Relaxed crystal structures

Ho2RuGa (P4/mmm), relaxed in r2SCAN:
{"group": "P4/mmm", "cell": {"a": 3.453, "c": 6.958}, "sites": [["Ho", "2g", 0, 0, 0.2325], ["Ru", "1c", 0.5, 0.5, 0], ["Ga", "1d", 0.5, 0.5, 0.5]]}

RuOs2Ir (P-6m2), relaxed in r2SCAN:
{"group": "P-6m2", "cell": {"a": 2.727, "c": 8.649}, "sites": [["Ru", "1a", 0, 0, 0], ["Ir", "1b", 0, 0, 0.5], ["Os", "2h", "1/3", "2/3", 0.2452]]}

ReRuOs2 (Pmm2), relaxed in r2SCAN:
{"group": "Pmm2", "cell": {"a": 2.737, "b": 4.32, "c": 4.746}, "sites": [["Ru", "1a", 0, 0, 0], ["Os", "1c", 0.5, 0, 0.507], ["Re", "1b", 0, 0.5, 0.3315], ["Os", "1d", 0.5, 0.5, 0.8406]]}

RuOsB2 (Imm2), relaxed in r2SCAN:
{"group": "Imm2", "cell": {"a": 2.872, "b": 5.713, "c": 4.97}, "sites": [["Ru", "2a", 0, 0, 0], ["Os", "2b", 0, 0.5, 0.0008], ["B", "4d", 0, 0.2485, 0.3336]]}

ReRuB2 (Imm2), relaxed in r2SCAN:
{"group": "Imm2", "cell": {"a": 2.851, "b": 5.806, "c": 4.988}, "sites": [["Ru", "2a", 0, 0, 0], ["Re", "2b", 0, 0.5, 0.0011], ["B", "4d", 0, 0.2518, 0.3323]]}

RuOsB2 (Imm2), relaxed in r2SCAN:
{"group": "Imm2", "cell": {"a": 2.848, "b": 2.849, "c": 10.111}, "sites": [["Ru", "2a", 0, 0, 0], ["Os", "2b", 0, 0.5, 0.251], ["B", "2a", 0, 0, 0.4184], ["B", "2b", 0, 0.5, 0.6684]]}

RuOsB2 (P-3m1), relaxed in r2SCAN:
{"group": "P-3m1", "cell": {"a": 2.883, "c": 11.337}, "sites": [["Ru", "2d", "1/3", "2/3", 0.1581], ["Os", "2d", "1/3", "2/3", 0.4068], ["B", "2d", "1/3", "2/3", 0.9658], ["B", "2d", "1/3", "2/3", 0.7147]]}
